Crystal record: HfCu3Se2S2 (Cmm2)

This crystal was modelled from HfAg3S4 (P-43m; itself a constructed crystal) by replacing Ag by Cu, then replacing 50% of the S by Se in an ordered pattern.

Structure relaxed by r2SCAN in our DFT code. Relaxed separately: the hybrid HSE06 (our DFT code) and PBEsol (our DFT code).

Computing times, on virtual CPUs of a shared AMD EPYC server
Method | k-points | One run
r2SCAN (our DFT code) | 7×7×7 | 2.1 min on 1 CPU
r2SCAN (GPAW) | 7×7×7 | not given
PBEsol (our DFT code) | 7×7×7 | 92 s on 1 CPU
r2SCAN+SOC (our DFT code) | 7×7×7 | 96 s on 4 CPUs
r2SCAN-L (VASP) | 7×7×7 | not given
HSE06 (our DFT code) | 6×6×6 | 68 s on 8 CPUs
HSEsol (our DFT code) | 6×6×6 | 89 s on 6 CPUs
One run is the wall time to compute the 8-atom cell from scratch, at fixed geometry with those k-points, plus any analysis of its bands, orbitals and charges, which differs between methods.

The formation energy's elemental references include the S8 molecule. HSE06 tends to make a metal's bands too wide and its moments too large, so a GGA is often nearer to measurement. The density of states is a broadened average over interpolated bands, and can be 20% or more from the value at the Fermi level itself. A review of the runs doubts the density of states and formation energy from HSE06 (our DFT code) and HSEsol (our DFT code), as this method may have relaxed the cell to another structure than the given one.

Formation energy (eV/atom): r2SCAN gives −0.678, HSE06 gives −0.665, PBEsol gives −0.564
Volume per atom (Å³): r2SCAN gives 22.09, HSE06 gives 22.85, PBEsol gives 21.12
Bulk modulus (GPa): PBEsol gives 37
Density of states within 0.4 eV of E_F (states/eV per atom): r2SCAN gives 0.69, HSE06 gives 0.45, PBEsol gives 0.67
Shear modulus (GPa): PBEsol gives 18
Debye temperature from elasticity (K): PBEsol gives 213

It has no band gap in r2SCAN. It has none in HSE06 or HSEsol either.

At 0 K, r2SCAN finds no imaginary vibration at the zone centre. Its r2SCAN energy of mixing from HfCu3S4 and HfCu3Se4 in the P-43m structure is −4 meV/atom.

data_HfCu3Se2S2
_symmetry_space_group_name_H-M 'Cmm2'
_symmetry_Int_Tables_number 35
_cell_length_a 7.921
_cell_length_b 7.943
_cell_length_c 5.618
_cell_angle_alpha 90
_cell_angle_beta 90
_cell_angle_gamma 90
loop_
_atom_site_label
_atom_site_fract_x
_atom_site_fract_y
_atom_site_fract_z
Se1 0.238 0 0.7568
S1 0 0.259 0.2539
Cu1 0 0.5 0.0071
Cu2 0.25 0.25 0.4825
Hf1 0 0.5 0.5065